Relaxed structures: P6/mmm TiB2(10-12) on I4/mmm TiAl3(001)

4 cells of TiB2(10-12) on 5 of TiAl3(001), with [14-5-3] along [120]; the film is strained by −0.3% and −1.9% in the plane and +0.3% along its normal. The learned potential PET-MAD placed the film on the substrate, for up to three pairs of terminations. DFT then relaxed up to 6 Å on each side of the interface, with the rest of the substrate held and the rest of the film rigid, and the same atoms of each slab alone.

The interface (45 Al, 64 B and 47 Ti atoms), relaxed in r2SCAN+rVV10:
156
Lattice="3.8156 7.6313 0 -7.6313 3.8156 0 0 0 35.84" pbc="T T F"
Al -3.816 1.908 6.694
Al 0 1.908 6.694
Al -5.726 3.818 6.693
Al -1.91 3.818 6.693
Al 1.906 3.818 6.693
Al -3.816 5.724 6.694
Al 0 5.724 6.694
Al -1.91 7.633 6.693
Al 1.906 7.633 6.693
Al -3.816 9.539 6.694
Ti -7.63 3.814 8.733
Ti -3.815 3.814 8.733
Ti 0.001 3.814 8.733
Ti -3.815 7.63 8.733
Ti 0.001 7.63 8.733
Al -1.908 1.907 8.792
Al -5.724 5.723 8.792
Al -1.908 5.723 8.792
Al 1.907 5.723 8.792
Al -1.908 9.539 8.792
Al -3.816 1.907 10.879
Al 0 1.907 10.879
Al -5.724 3.816 10.879
Al -1.909 3.816 10.879
Al 1.907 3.816 10.879
Al -3.816 5.723 10.879
Al 0 5.723 10.879
Al -1.909 7.632 10.879
Al 1.907 7.632 10.879
Al -3.816 9.538 10.879
Al -0.007 0.015 13.011
Ti -1.923 1.908 12.983
Al -3.818 3.805 12.999
Al -0.011 3.815 12.996
Ti -5.714 5.727 12.979
Ti -1.919 5.734 13.001
Ti 1.924 5.722 13.008
Al -3.809 7.638 13.037
Al 0.009 7.628 13.017
Ti -1.913 9.537 13.026
Al -0.022 1.907 15.065
Al -1.919 3.762 15.108
Al 1.896 3.824 15.053
Al -5.721 3.858 15.111
Al -3.8 5.69 15.081
Al 0.031 5.704 15.076
Al -1.89 7.635 15.133
Al -3.811 9.598 15.146
Al -3.81 1.934 15.16
Al 1.896 7.669 15.158
Ti 0.001 3.763 17.064
Al -1.866 5.592 17.094
Al -5.605 5.95 17.102
Ti -0.067 7.535 17.209
Al -1.864 9.585 17.163
Ti 0.026 0.174 17.298
Ti -3.903 3.926 17.333
Al 1.94 5.697 17.349
Al -1.967 1.952 18.005
Ti -3.42 7.498 18.185
B 0.509 2.346 18.744
B -0.205 5.328 18.72
B -5.917 3.404 18.818
B -1.257 8.218 18.889
B -1.391 6.552 19.163
B -0.482 3.66 19.259
B -2.422 9.383 19.297
B -7.099 4.566 19.353
Ti -4.077 2.408 19.736
Ti 1.656 4.326 19.733
Ti -5.019 5.291 19.717
Ti 0.767 7.227 19.737
B -2.823 6.016 20.035
B -1.894 3.177 20.106
B 2.91 7.916 20.106
B -3.816 8.886 20.119
B -3.06 4.364 20.512
B -3.998 7.216 20.529
B -2.078 1.511 20.558
B 2.672 6.263 20.573
Ti -0.885 5.095 21.03
Ti 0.075 2.233 21.07
Ti -1.848 7.932 21.061
Ti -2.791 10.804 21.086
B -4.423 3.908 21.516
B 1.297 5.81 21.525
B -5.378 6.76 21.504
B 0.352 8.672 21.522
B 1.075 4.15 21.971
B -5.6 5.098 21.976
B 0.122 7.009 21.973
B -0.832 9.869 21.972
Ti -2.487 2.967 22.412
Ti -3.433 5.818 22.406
Ti 2.291 7.727 22.431
Ti -4.395 8.679 22.423
B -0.315 3.686 22.887
B -6.99 4.638 22.897
B -1.269 6.547 22.891
B -2.218 9.407 22.903
B -0.533 2.024 23.347
B -1.488 4.884 23.338
B -2.44 7.744 23.346
B -3.393 10.605 23.351
Ti -5.042 3.7 23.81
Ti 0.681 5.608 23.805
Ti -5.992 6.562 23.804
Ti -0.269 8.469 23.81
B -1.911 1.562 24.274
B -2.865 4.424 24.274
B 2.859 6.332 24.274
B -3.819 7.286 24.274
B -3.08 2.762 24.72
B -4.034 5.624 24.72
B 1.69 7.532 24.72
B -4.988 8.486 24.72
Ti 0.036 0.622 25.192
Ti -0.918 3.483 25.192
Ti -1.872 6.345 25.192
Ti -2.826 9.207 25.192
B -4.463 2.302 25.645
B 1.26 4.21 25.645
B -5.417 5.163 25.645
B 0.306 7.071 25.645
B 1.036 2.545 26.083
B -5.641 3.499 26.083
B 0.083 5.407 26.083
B -0.871 8.269 26.083
Ti -2.51 1.362 26.532
Ti -3.464 4.224 26.532
Ti 2.26 6.132 26.532
Ti -4.418 7.085 26.532
B -0.346 2.084 27.035
B -1.3 4.946 27.035
B -2.254 7.808 27.035
B -3.208 10.669 27.035
B -0.57 0.42 27.498
B -1.524 3.281 27.498
B -2.478 6.143 27.498
B -3.432 9.005 27.498
Ti 0.685 4.017 27.907
Ti -5.993 4.971 27.907
Ti -0.269 6.878 27.907
Ti -1.223 9.74 27.907
B -2.929 2.813 28.553
B -3.883 5.675 28.553
B 1.84 7.583 28.553
B -4.837 8.537 28.553
B -4.1 4.012 28.797
B 1.624 5.92 28.797
B -5.054 6.874 28.797
B 0.67 8.782 28.797
Ti -0.922 1.894 29.221
Ti -1.876 4.755 29.221
Ti -2.83 7.617 29.221
Ti -3.784 10.479 29.221

The strained slab of P6/mmm TiB2(10-12) alone (64 B and 32 Ti atoms), relaxed in r2SCAN+rVV10:
96
Lattice="3.8156 7.6313 0 -7.6313 3.8156 0 0 0 24" pbc="T T F"
B 0.771 2.474 6.881
B -5.907 3.428 6.881
B -0.183 5.336 6.881
B -1.137 8.198 6.881
B -0.418 3.668 7.194
B -7.095 4.622 7.194
B -1.371 6.53 7.194
B -2.325 9.391 7.194
Ti -4.06 2.454 7.567
Ti 1.663 4.362 7.567
Ti -5.014 5.315 7.567
Ti 0.71 7.223 7.567
B -1.867 3.185 8.009
B -2.821 6.047 8.009
B 2.903 7.954 8.009
B -3.775 8.908 8.009
B -2.087 1.522 8.437
B -3.04 4.383 8.437
B 2.683 6.291 8.437
B -3.994 7.245 8.437
Ti 0.044 2.232 8.979
Ti -0.91 5.094 8.979
Ti -1.864 7.955 8.979
Ti -2.818 10.817 8.979
B -4.428 3.921 9.395
B 1.295 5.829 9.395
B -5.382 6.783 9.395
B 0.341 8.69 9.395
B 1.074 4.165 9.865
B -5.604 5.119 9.865
B 0.12 7.027 9.865
B -0.834 9.888 9.865
Ti -2.491 2.977 10.322
Ti -3.445 5.838 10.322
Ti 2.278 7.746 10.322
Ti -4.399 8.7 10.322
B -0.317 3.701 10.793
B -6.995 4.655 10.793
B -1.271 6.563 10.793
B -2.225 9.425 10.793
B -0.535 2.039 11.244
B -1.489 4.901 11.244
B -2.443 7.762 11.244
B -3.397 10.624 11.244
Ti -5.043 3.716 11.705
Ti 0.68 5.624 11.705
Ti -5.997 6.578 11.705
Ti -0.274 8.485 11.705
B -1.917 1.578 12.172
B -2.871 4.44 12.172
B 2.852 6.347 12.172
B -3.825 7.301 12.172
B -3.087 2.778 12.618
B -4.04 5.64 12.618
B 1.683 7.548 12.618
B -4.994 8.502 12.618
Ti 0.029 0.637 13.091
Ti -0.925 3.499 13.091
Ti -1.879 6.361 13.091
Ti -2.833 9.223 13.091
B -4.47 2.317 13.543
B 1.254 4.225 13.543
B -5.424 5.179 13.543
B 0.3 7.087 13.543
B 1.03 2.561 13.981
B -5.648 3.515 13.981
B 0.076 5.423 13.981
B -0.878 8.284 13.981
Ti -2.517 1.378 14.43
Ti -3.47 4.239 14.43
Ti 2.253 6.147 14.43
Ti -4.424 7.101 14.43
B -0.353 2.1 14.933
B -1.307 4.962 14.933
B -2.261 7.823 14.933
B -3.215 10.685 14.933
B -0.577 0.435 15.397
B -1.531 3.297 15.397
B -2.485 6.159 15.397
B -3.439 9.021 15.397
Ti 0.678 4.032 15.805
Ti -5.999 4.986 15.805
Ti -0.276 6.894 15.805
Ti -1.23 9.756 15.805
B -2.936 2.829 16.451
B -3.89 5.691 16.451
B 1.833 7.598 16.451
B -4.844 8.552 16.451
B -4.107 4.028 16.696
B 1.617 5.936 16.696
B -5.06 6.89 16.696
B 0.663 8.798 16.696
Ti -0.929 1.909 17.12
Ti -1.883 4.771 17.12
Ti -2.837 7.633 17.12
Ti -3.791 10.495 17.12

The interface (45 Al, 64 B and 47 Ti atoms), relaxed in r2SCAN+rVV10:
156
Lattice="3.8156 7.6313 0 -7.6313 3.8156 0 0 0 35.84" pbc="T T F"
Al -3.816 1.908 6.617
Al 0 1.908 6.617
Al -5.726 3.818 6.617
Al -1.91 3.818 6.617
Al 1.906 3.818 6.617
Al -3.816 5.724 6.617
Al 0 5.724 6.617
Al -1.91 7.633 6.617
Al 1.906 7.633 6.617
Al -3.816 9.539 6.617
Al -1.908 1.907 8.715
Ti -7.63 3.814 8.656
Ti -3.815 3.814 8.656
Ti 0.001 3.814 8.656
Al -5.724 5.723 8.715
Al -1.908 5.723 8.715
Al 1.907 5.723 8.715
Ti -3.815 7.63 8.656
Ti 0.001 7.63 8.656
Al -1.908 9.539 8.715
Al -3.816 1.907 10.802
Al 0 1.907 10.802
Al -5.724 3.816 10.802
Al -1.909 3.816 10.802
Al 1.907 3.816 10.802
Al -3.816 5.723 10.802
Al 0 5.723 10.802
Al -1.909 7.632 10.802
Al 1.907 7.632 10.802
Al -3.816 9.538 10.802
Ti -1.911 1.917 12.928
Al -3.811 3.816 12.938
Al -0.004 3.822 12.922
Ti -5.724 5.708 12.9
Ti -1.919 5.734 12.937
Ti 1.913 5.722 12.912
Al -3.826 7.62 12.923
Al 0.006 7.63 12.932
Al 3.806 7.63 12.907
Ti -1.911 9.531 12.916
Al -3.767 1.884 15.023
Al -0.067 1.943 15.001
Al -5.76 3.8 14.97
Al 1.903 3.823 14.993
Al 0.044 5.801 14.999
Al -1.934 7.561 15.021
Al -3.9 9.514 15.018
Al -1.942 3.841 15.054
Al -3.816 5.705 15.103
Al 1.96 7.651 15.055
Al -2.014 9.496 16.771
Ti -0.061 4.063 16.907
Al -5.854 5.717 16.891
Ti 3.703 7.55 17.279
Ti 0.45 7.913 17.345
Ti -3.865 3.513 17.381
Ti -3.839 7.494 17.412
Al -2.175 5.501 17.644
Al 1.979 5.514 17.6
Al -1.481 2.172 17.734
Ti 0.808 3.258 19.082
Ti -5.923 4.205 19.116
Ti -0.181 6.064 19.122
Ti -1.293 8.953 19.136
B -2.944 2.032 19.291
B -3.759 4.939 19.325
B 1.941 6.883 19.321
B -4.714 7.835 19.493
B -4.017 3.265 19.794
B -4.898 6.156 19.804
B 0.726 8.032 19.798
B 1.752 5.208 19.922
Ti -1.84 3.954 20.242
Ti -0.905 1.119 20.327
Ti -3.758 9.723 20.343
Ti -2.797 6.831 20.396
B -5.402 2.803 20.821
B 0.335 4.707 20.831
B -6.332 5.672 20.807
B -0.638 7.555 20.819
B 0.106 3.038 21.245
B -6.571 4.01 21.266
B -0.856 5.891 21.276
B -1.813 8.764 21.289
Ti -3.445 1.862 21.676
Ti -4.378 4.721 21.68
Ti 1.331 6.645 21.701
Ti -5.336 7.585 21.717
B -1.281 2.583 22.158
B -2.231 5.431 22.179
B 3.489 7.363 22.173
B -3.189 8.307 22.195
B -1.5 0.925 22.617
B -2.449 3.775 22.612
B -3.403 6.637 22.635
B -4.357 9.513 22.633
Ti 0.672 1.647 23.089
Ti -0.277 4.502 23.094
Ti -1.232 7.365 23.093
Ti -2.183 10.235 23.091
B -3.833 3.319 23.542
B 0.935 8.093 23.546
B 1.888 5.234 23.551
B -4.787 6.18 23.553
B 1.672 3.567 24.001
B -5.004 4.519 23.998
B 0.717 6.43 24.003
B -0.237 9.292 23.997
Ti -1.886 2.381 24.472
Ti -2.84 5.243 24.472
Ti 2.883 7.151 24.472
Ti -3.794 8.105 24.472
B 0.285 3.105 24.924
B -6.392 4.059 24.924
B -0.669 5.967 24.924
B -1.623 8.829 24.924
B 0.069 1.444 25.378
B -0.885 4.305 25.378
B -1.839 7.167 25.378
B -2.792 10.029 25.378
Ti -4.44 3.12 25.844
Ti 1.283 5.028 25.844
Ti -5.394 5.982 25.844
Ti 0.33 7.889 25.844
B -1.319 0.981 26.301
B -2.273 3.842 26.301
B -3.227 6.704 26.301
B -4.181 9.566 26.301
B -2.5 2.177 26.751
B -3.454 5.039 26.751
B 2.269 6.946 26.751
B -4.408 7.9 26.751
Ti -0.292 2.911 27.184
Ti -6.969 3.865 27.184
Ti -1.246 5.772 27.184
Ti -2.199 8.634 27.184
B -4.841 4.576 27.729
B 0.882 6.484 27.729
B -5.795 7.438 27.729
B -0.072 9.345 27.729
B -5.058 2.913 28.171
B 0.666 4.821 28.171
B -6.011 5.775 28.171
B -0.288 7.683 28.171
Ti -2.843 3.651 28.592
Ti -3.797 6.513 28.592
Ti 1.926 8.42 28.592
Ti -4.751 9.374 28.592
B 0.184 1.481 29.015
B -0.77 4.342 29.015
B -1.724 7.204 29.015
B -2.678 10.066 29.015
B -1.018 2.669 29.3
B -1.971 5.531 29.3
B -2.925 8.393 29.3
B -3.879 11.255 29.3

The strained slab of P6/mmm TiB2(10-12) alone (64 B and 32 Ti atoms), relaxed in r2SCAN+rVV10:
96
Lattice="3.8156 7.6313 0 -7.6313 3.8156 0 0 0 24" pbc="T T F"
Ti 0.716 3.244 6.883
Ti -5.961 4.199 6.883
Ti -0.238 6.107 6.883
Ti -1.192 8.968 6.883
B -2.836 2.061 7.289
B -3.79 4.922 7.289
B 1.933 6.83 7.289
B -4.744 7.784 7.289
B -3.981 3.269 7.57
B 1.742 5.177 7.57
B -4.935 6.13 7.57
B 0.788 8.038 7.57
Ti -0.914 1.112 8.176
Ti -1.868 3.973 8.176
Ti -2.822 6.835 8.176
Ti -3.776 9.697 8.176
B -5.397 2.797 8.59
B 0.327 4.705 8.59
B -6.351 5.659 8.59
B -0.627 7.567 8.59
B 0.096 3.038 9.052
B -6.581 3.992 9.052
B -0.858 5.9 9.052
B -1.811 8.762 9.052
Ti -3.462 1.852 9.55
Ti -4.416 4.714 9.55
Ti 1.307 6.622 9.55
Ti -5.37 7.575 9.55
B -1.288 2.577 9.993
B -2.242 5.438 9.993
B 3.481 7.346 9.993
B -3.196 8.3 9.993
B -1.508 0.914 10.444
B -2.461 3.775 10.444
B -3.415 6.637 10.444
B -4.369 9.499 10.444
Ti 0.668 1.639 10.897
Ti -0.286 4.501 10.897
Ti -1.24 7.362 10.897
Ti -2.194 10.224 10.897
B -3.84 3.316 11.375
B 1.884 5.224 11.375
B -4.794 6.178 11.375
B 0.93 8.086 11.375
B 1.665 3.561 11.822
B -5.012 4.515 11.822
B 0.711 6.423 11.822
B -0.243 9.285 11.822
Ti -1.888 2.377 12.291
Ti -2.842 5.238 12.291
Ti 2.881 7.146 12.291
Ti -3.796 8.1 12.291
B 0.283 3.101 12.743
B -6.394 4.055 12.743
B -0.671 5.963 12.743
B -1.625 8.824 12.743
B 0.067 1.439 13.198
B -0.887 4.3 13.198
B -1.841 7.162 13.198
B -2.795 10.024 13.198
Ti -4.442 3.115 13.663
Ti 1.281 5.023 13.663
Ti -5.396 5.977 13.663
Ti 0.327 7.885 13.663
B -1.322 0.976 14.12
B -2.276 3.838 14.12
B -3.229 6.699 14.12
B -4.183 9.561 14.12
B -2.502 2.172 14.57
B -3.456 5.034 14.57
B 2.267 6.942 14.57
B -4.41 7.896 14.57
Ti -0.294 2.906 15.004
Ti -6.971 3.86 15.004
Ti -1.248 5.768 15.004
Ti -2.201 8.629 15.004
B -4.844 4.571 15.548
B 0.88 6.479 15.548
B -5.797 7.433 15.548
B -0.074 9.341 15.548
B -5.06 2.908 15.99
B 0.664 4.816 15.99
B -6.014 5.77 15.99
B -0.29 7.678 15.99
Ti -2.845 3.646 16.411
Ti -3.8 6.508 16.411
Ti 1.924 8.416 16.411
Ti -4.753 9.37 16.411
B 0.181 1.476 16.835
B -0.772 4.338 16.835
B -1.726 7.199 16.835
B -2.68 10.061 16.835
B -1.02 2.664 17.119
B -1.974 5.526 17.119
B -2.927 8.388 17.119
B -3.881 11.25 17.119

The interface (45 Al, 64 B and 47 Ti atoms), relaxed in r2SCAN+rVV10:
156
Lattice="3.8156 7.6313 0 -7.6313 3.8156 0 0 0 35.84" pbc="T T F"
Al -3.818 3.811 6.595
Al -0.002 3.811 6.595
Al -3.818 7.626 6.595
Al -0.002 7.627 6.595
Al 3.814 7.626 6.595
Ti -1.91 1.902 6.7
Ti -5.726 5.718 6.7
Ti -1.91 5.718 6.7
Ti 1.906 5.718 6.7
Ti -1.91 9.534 6.7
Al -3.817 1.909 8.745
Al -0.001 1.909 8.745
Al -5.727 3.814 8.745
Al -1.912 3.814 8.745
Al 1.904 3.814 8.745
Al -3.817 5.724 8.745
Al -0.001 5.724 8.745
Al -1.912 7.63 8.745
Al 1.904 7.63 8.745
Al -3.817 9.54 8.745
Ti 0 0 10.947
Al -1.909 1.908 10.883
Ti -3.816 3.816 10.947
Ti 0 3.816 10.947
Al -5.725 5.723 10.883
Al -1.909 5.723 10.883
Al 1.906 5.723 10.883
Ti -3.816 7.631 10.947
Ti 0 7.631 10.947
Al -1.909 9.539 10.883
Al 0.009 1.913 13.037
Al -5.719 3.818 13.035
Al -1.895 3.82 13.044
Al -3.81 5.726 13.045
Al 1.902 7.641 13.046
Al -3.818 9.546 13.037
Al -3.814 1.91 13.05
Al 1.91 3.822 13.05
Al 0.003 5.735 13.066
Al -1.903 7.635 13.057
Al -7.617 3.82 15.091
Al -3.821 3.835 15.101
Al 0.03 3.816 15.131
Al -3.822 7.653 15.112
Ti -1.896 1.927 15.171
Ti -5.712 5.728 15.2
Ti -1.893 5.742 15.237
Ti 1.867 5.741 15.203
Al 0.012 7.657 15.216
Ti -1.858 9.559 15.191
Al -1.941 3.773 17.004
Al -3.8 9.509 17.036
Al 0.184 1.876 17.202
Al -3.935 5.867 17.202
Al -1.84 7.654 17.229
Al 1.925 7.74 17.154
Al -5.703 3.75 17.297
Al 0.047 5.735 17.329
Al 1.943 3.891 17.532
Al 0.001 9.533 17.524
Ti -1.473 2.283 19.103
Ti -2.28 5.223 19.099
Ti 3.407 7.093 19.18
Ti -3.408 8.008 19.208
B 0.705 3.035 19.382
B -1.217 8.739 19.405
B -5.937 3.978 19.503
B -0.202 5.891 19.514
B 0.55 1.387 19.862
B -0.421 4.221 19.887
B -1.373 7.104 19.878
B -2.333 9.934 19.881
Ti -4.025 3.035 20.374
Ti 1.703 4.934 20.432
Ti -4.959 5.9 20.4
Ti 0.761 7.806 20.364
B -0.867 0.915 20.845
B -1.832 3.761 20.834
B -2.772 6.62 20.862
B -3.741 9.484 20.879
B -2.059 2.1 21.289
B -3.005 4.954 21.28
B 2.715 6.873 21.305
B -3.963 7.815 21.333
Ti 0.126 2.824 21.739
Ti -6.542 3.777 21.761
Ti -0.823 5.68 21.759
Ti -1.778 8.543 21.751
B -4.384 4.497 22.222
B 1.335 6.412 22.233
B -5.347 7.355 22.237
B 0.378 9.268 22.215
B -4.608 2.835 22.669
B 1.115 4.745 22.682
B -5.562 5.693 22.675
B 0.161 7.606 22.671
Ti -2.437 3.559 23.128
Ti -3.391 6.415 23.14
Ti 2.334 8.333 23.134
Ti -4.348 9.285 23.145
B 0.684 1.421 23.599
B -0.27 4.282 23.599
B -1.222 7.144 23.598
B -2.175 10.006 23.599
B -0.487 2.62 24.049
B -1.441 5.481 24.048
B -3.348 11.205 24.049
B -2.393 8.343 24.052
Ti -4.996 4.296 24.521
Ti 0.727 6.204 24.521
Ti -5.95 7.158 24.521
Ti -0.227 9.066 24.521
B -1.871 2.159 24.973
B -2.825 5.02 24.973
B 2.898 6.928 24.973
B -3.779 7.882 24.973
B -3.041 3.358 25.428
B -3.995 6.22 25.428
B 1.729 8.128 25.428
B -4.949 9.082 25.428
Ti 0.081 1.219 25.893
Ti -0.873 4.081 25.893
Ti -1.827 6.942 25.893
Ti -2.781 9.804 25.893
B -4.43 2.895 26.35
B 1.294 4.803 26.35
B -5.384 5.757 26.35
B 0.34 7.665 26.35
B 1.067 3.138 26.8
B -5.611 4.092 26.8
B 0.113 6 26.8
B -0.841 8.861 26.8
Ti -2.448 1.964 27.234
Ti -3.402 4.825 27.234
Ti 2.322 6.733 27.234
Ti -4.356 7.687 27.234
B -0.32 2.675 27.778
B -6.998 3.629 27.778
B -1.274 5.537 27.778
B -2.228 8.398 27.778
B -0.536 1.012 28.22
B -1.49 3.874 28.22
B -2.444 6.736 28.22
B -3.398 9.598 28.22
Ti -5 2.704 28.641
Ti 0.724 4.612 28.641
Ti -5.954 5.566 28.641
Ti -0.23 7.474 28.641
B -2.927 3.396 29.064
B -3.881 6.257 29.064
B 1.843 8.165 29.064
B -4.835 9.119 29.064
B -3.174 1.722 29.349
B -4.128 4.584 29.349
B 1.596 6.492 29.349
B -5.082 7.446 29.349
